Relaxed crystal structures

HfZrV4 (F-43m), relaxed in PBEsol:
{"group": "F-43m", "cell": {"a": 7.235}, "sites": [["Zr", "4a", 0, 0, 0], ["Hf", "4c", 0.25, 0.25, 0.25], ["V", "16e", 0.6249, 0.6249, 0.6249]]}
